Relaxed crystal structures

ThMnZnSi (Cmcm), relaxed in r2SCAN:
{"group": "Cmcm", "cell": {"a": 4.062, "b": 18.007, "c": 4.211}, "sites": [["Th", "4c", 0, 0.1056, 0.25], ["Mn", "4c", 0, 0.749, 0.25], ["Si", "4c", 0, 0.3304, 0.25], ["Zn", "4c", 0, 0.4673, 0.25]]}

Ca2MnCuZn2Si2 (Pmmn), relaxed in r2SCAN:
{"group": "Pmmn", "origin": 2, "cell": {"a": 4.06, "b": 4.144, "c": 17.869}, "sites": [["Mn", "2b", 0.25, 0.75, 0.0006], ["Si", "2a", 0.25, 0.25, 0.0806], ["Zn", "2a", 0.25, 0.25, 0.2194], ["Ca", "2a", 0.25, 0.25, 0.8548], ["Zn", "2b", 0.25, 0.75, 0.2932], ["Si", "2b", 0.25, 0.75, 0.4304], ["Ca", "2b", 0.25, 0.75, 0.6313], ["Cu", "2a", 0.25, 0.25, 0.4993]]}

MnNi6Be3Si2 (P4/mmm), relaxed in r2SCAN:
{"group": "P4/mmm", "cell": {"a": 2.691, "c": 16.6}, "sites": [["Mn", "1a", 0, 0, 0], ["Ni", "2h", 0.5, 0.5, 0.1027], ["Be", "2g", 0, 0, 0.1761], ["Ni", "2h", 0.5, 0.5, 0.2577], ["Si", "2g", 0, 0, 0.3393], ["Ni", "2h", 0.5, 0.5, 0.4205], ["Be", "1b", 0, 0, 0.5]]}

MnNi6Be3Si2 (P4/nmm), relaxed in r2SCAN:
{"group": "P4/nmm", "origin": 2, "cell": {"a": 3.745, "c": 17.105}, "sites": [["Mn", "2c", 0.25, 0.25, -0.0009], ["Si", "2c", 0.25, 0.25, 0.183], ["Be", "2c", 0.25, 0.25, 0.3462], ["Be", "2c", 0.25, 0.25, 0.4986], ["Si", "2c", 0.25, 0.25, 0.6555], ["Be", "2c", 0.25, 0.25, 0.8181], ["Ni", "4f", 0.75, 0.25, 0.104], ["Ni", "4f", 0.75, 0.25, 0.264], ["Ni", "4f", 0.75, 0.25, 0.4238]]}

MnCoNi3Be2Si (P-4m2), relaxed in r2SCAN:
{"group": "P-4m2", "cell": {"a": 3.7, "c": 11.676}, "sites": [["Mn", "2g", 0, 0.5, -0.0013], ["Si", "2g", 0, 0.5, 0.2728], ["Be", "2g", 0, 0.5, 0.5026], ["Be", "2g", 0, 0.5, 0.7264], ["Ni", "2e", 0, 0, 0.1558], ["Ni", "2f", 0.5, 0.5, 0.1538], ["Co", "2e", 0, 0, 0.3877], ["Ni", "2f", 0.5, 0.5, 0.3894]]}

MnCoNi3Be2Si (P4/nmm), relaxed in r2SCAN:
{"group": "P4/nmm", "origin": 2, "cell": {"a": 3.733, "c": 22.931}, "sites": [["Ni", "2a", 0.75, 0.25, 0], ["Mn", "2c", 0.25, 0.25, 0.0752], ["Mn", "2c", 0.25, 0.25, 0.9242], ["Ni", "4f", 0.75, 0.25, 0.1532], ["Si", "2c", 0.25, 0.25, 0.2132], ["Be", "2c", 0.25, 0.25, 0.7879], ["Co", "4f", 0.75, 0.25, 0.2712], ["Be", "2c", 0.25, 0.25, 0.3296], ["Si", "2c", 0.25, 0.25, 0.6717], ["Ni", "4f", 0.75, 0.25, 0.3882], ["Be", "2c", 0.25, 0.25, 0.4449], ["Be", "2c", 0.25, 0.25, 0.5543], ["Ni", "2b", 0.75, 0.25, 0.5]]}

Mn3Ni14Be8Si3 (P4/nmm), relaxed in r2SCAN:
{"group": "P4/nmm", "origin": 2, "cell": {"a": 3.723, "c": 39.944}, "sites": [["Mn", "2c", 0.25, 0.25, 0.0001], ["Mn", "2c", 0.25, 0.25, 0.0865], ["Mn", "2c", 0.25, 0.25, 0.9131], ["Si", "2c", 0.25, 0.25, 0.1654], ["Be", "2c", 0.25, 0.25, 0.2329], ["Be", "2c", 0.25, 0.25, 0.2992], ["Be", "2c", 0.25, 0.25, 0.3656], ["Si", "2c", 0.25, 0.25, 0.4331], ["Be", "2c", 0.25, 0.25, 0.5006], ["Be", "2c", 0.25, 0.25, 0.5669], ["Be", "2c", 0.25, 0.25, 0.6332], ["Si", "2c", 0.25, 0.25, 0.7007], ["Be", "2c", 0.25, 0.25, 0.7682], ["Be", "2c", 0.25, 0.25, 0.8344], ["Ni", "4f", 0.75, 0.25, 0.0433], ["Ni", "4f", 0.75, 0.25, 0.1314], ["Ni", "4f", 0.75, 0.25, 0.1996], ["Ni", "4f", 0.75, 0.25, 0.265], ["Ni", "4f", 0.75, 0.25, 0.3334], ["Ni", "4f", 0.75, 0.25, 0.399], ["Ni", "4f", 0.75, 0.25, 0.4672]]}

MnNi6Be3Si2 (P4/nmm), relaxed in revTPSS:
{"group": "P4/nmm", "origin": 2, "cell": {"a": 3.767, "c": 16.775}, "sites": [["Mn", "2c", 0.25, 0.25, -0.0004], ["Si", "2c", 0.25, 0.25, 0.1815], ["Be", "2c", 0.25, 0.25, 0.3456], ["Be", "2c", 0.25, 0.25, 0.4986], ["Si", "2c", 0.25, 0.25, 0.656], ["Be", "2c", 0.25, 0.25, 0.8198], ["Ni", "4f", 0.75, 0.25, 0.102], ["Ni", "4f", 0.75, 0.25, 0.2632], ["Ni", "4f", 0.75, 0.25, 0.4234]]}

Mn3Ni14Be8Si3 (P4/mmm), relaxed in r2SCAN:
{"group": "P4/mmm", "cell": {"a": 3.675, "c": 20.417}, "sites": [["Mn", "1a", 0, 0, 0], ["Si", "1c", 0.5, 0.5, 0], ["Ni", "4i", 0, 0.5, 0.0817], ["Si", "2g", 0, 0, 0.1644], ["Mn", "2h", 0.5, 0.5, 0.1643], ["Ni", "4i", 0, 0.5, 0.2454], ["Be", "2g", 0, 0, 0.3105], ["Be", "2h", 0.5, 0.5, 0.3094], ["Ni", "4i", 0, 0.5, 0.3736], ["Be", "2g", 0, 0, 0.4366], ["Be", "2h", 0.5, 0.5, 0.4366], ["Ni", "2e", 0, 0.5, 0.5]]}
